Relaxed structures: R-3c AlF3(01-12) on I4/mmm SrO2(001)

1 cell of AlF3(01-12) on 2 of SrO2(001), with [01-1-1] along [110]; the film is strained by +4.2% and −0.1% in the plane and +0.5% along its normal. The learned potential PET-MAD placed the film on the substrate, for up to three pairs of terminations. DFT then relaxed up to 6 Å on each side of the interface, with the rest of the substrate held and the rest of the film rigid, and the same atoms of each slab alone.

The interface (12 Al, 36 F, 24 O and 12 Sr atoms), relaxed in r2SCAN+rVV10:
84
Lattice="3.5317 3.5317 0 -3.5317 3.5317 0 0 0 56" pbc="T T F"
O -0.004 3.525 7.502
O -0.004 7.056 7.502
Sr -1.77 5.291 8.3
Sr 1.762 5.291 8.3
O -0.003 3.525 9.01
O -0.003 7.057 9.01
O 1.756 1.771 10.854
O 1.756 5.303 10.854
Sr -0.005 3.532 11.605
Sr 3.527 3.532 11.605
O -1.766 1.766 12.345
O 1.766 1.766 12.345
O 0 0 14.167
O 0 3.532 14.167
Sr -1.766 1.766 14.916
Sr 1.766 1.766 14.916
O 0 0 15.665
O 0 3.532 15.665
O -1.766 1.766 17.487
O 1.766 1.766 17.487
Sr 0 0 18.236
Sr 0 3.532 18.236
O -1.766 1.766 18.985
O 1.766 1.766 18.985
O 0 0 20.808
O 0 3.532 20.808
Sr -1.763 1.765 21.559
Sr 1.766 1.766 21.561
O -3.527 3.529 22.289
O 0.001 3.534 22.297
O 1.765 1.771 24.145
O -1.749 1.756 24.163
Sr -3.522 3.526 24.756
Sr 0.001 3.536 24.936
O 1.76 1.773 25.646
O -1.759 1.765 25.664
F -0.072 3.636 27.453
F -0.179 5.834 28.845
F -2.167 4.234 28.877
Al -0.344 4.008 29.055
Al -0.314 0.46 29.342
F 1.467 3.834 29.431
F -0.557 2.206 29.463
F -0.556 4.304 30.894
F 0.032 0.159 31.017
F 0.016 2.289 32.397
F 1.528 4.313 32.408
Al -0.238 0.531 32.739
Al -0.24 4.06 32.665
F -1.997 3.807 32.996
F -0.494 5.824 33.003
F 0.091 3.799 34.45
F -0.5 0.893 34.451
F -1.913 4.462 35.894
F 0.158 5.945 35.883
Al -0.14 0.649 36.193
Al -0.141 4.18 36.186
F -0.415 2.419 36.509
F 1.627 3.888 36.488
F 0.231 0.407 37.925
F -0.36 4.564 37.927
F 0.298 2.553 39.358
F 1.758 4.601 39.369
Al -0.001 0.788 39.661
Al 0 4.321 39.669
F -1.765 4.028 39.963
F -0.276 6.09 39.985
F -0.22 1.172 41.402
F 0.371 4.078 41.4
F -1.634 4.741 42.845
F 0.438 6.224 42.833
Al 0.139 4.456 43.104
Al 0.141 0.924 43.185
F 1.902 4.177 43.443
F -0.138 2.698 43.451
F -0.13 4.837 44.818
F 0.447 0.696 44.965
F 0.477 2.783 46.413
Al 0.213 4.529 46.487
F 1.964 4.703 46.45
Al 0.244 0.98 46.836
F -1.457 4.263 46.965
F 0.062 6.211 46.999
F 0.012 1.316 48.453

The strained slab of R-3c AlF3(01-12) alone (12 Al and 36 F atoms), relaxed in r2SCAN+rVV10:
48
Lattice="3.5317 3.5317 0 -3.5317 3.5317 0 0 0 34.56" pbc="T T F"
F -0.088 3.687 6.77
F -2.151 4.247 8.248
F -0.147 5.838 8.221
Al -0.321 4.006 8.383
Al -0.292 0.459 8.715
F -0.547 2.204 8.796
F 1.489 3.823 8.768
F -0.526 4.289 10.244
F 0.048 0.164 10.386
F 0.035 2.289 11.764
F 1.546 4.317 11.772
Al -0.223 4.062 12.021
Al -0.222 0.532 12.105
F -1.979 3.809 12.358
F -0.48 5.824 12.362
F -0.485 0.897 13.813
F 0.105 3.803 13.811
F 0.173 5.949 15.244
F -1.899 4.466 15.256
Al -0.127 4.184 15.547
Al -0.126 0.654 15.555
F 1.642 3.893 15.85
F -0.401 2.423 15.871
F 0.245 0.411 17.287
F -0.346 4.569 17.288
F 0.312 2.557 18.72
F 1.772 4.606 18.731
Al 0.013 0.792 19.023
Al 0.014 4.325 19.03
F -1.75 4.032 19.325
F -0.261 6.095 19.347
F -0.206 1.177 20.764
F 0.385 4.083 20.762
F -1.619 4.746 22.207
F 0.452 6.229 22.195
Al 0.156 0.928 22.547
Al 0.153 4.461 22.466
F -0.124 2.702 22.812
F 1.916 4.182 22.804
F -0.116 4.842 24.18
F 0.461 0.7 24.326
F 0.491 2.787 25.775
Al 0.227 4.533 25.849
F 1.979 4.707 25.812
Al 0.258 0.985 26.198
F -1.443 4.268 26.327
F 0.076 6.215 26.361
F 0.027 1.321 27.815
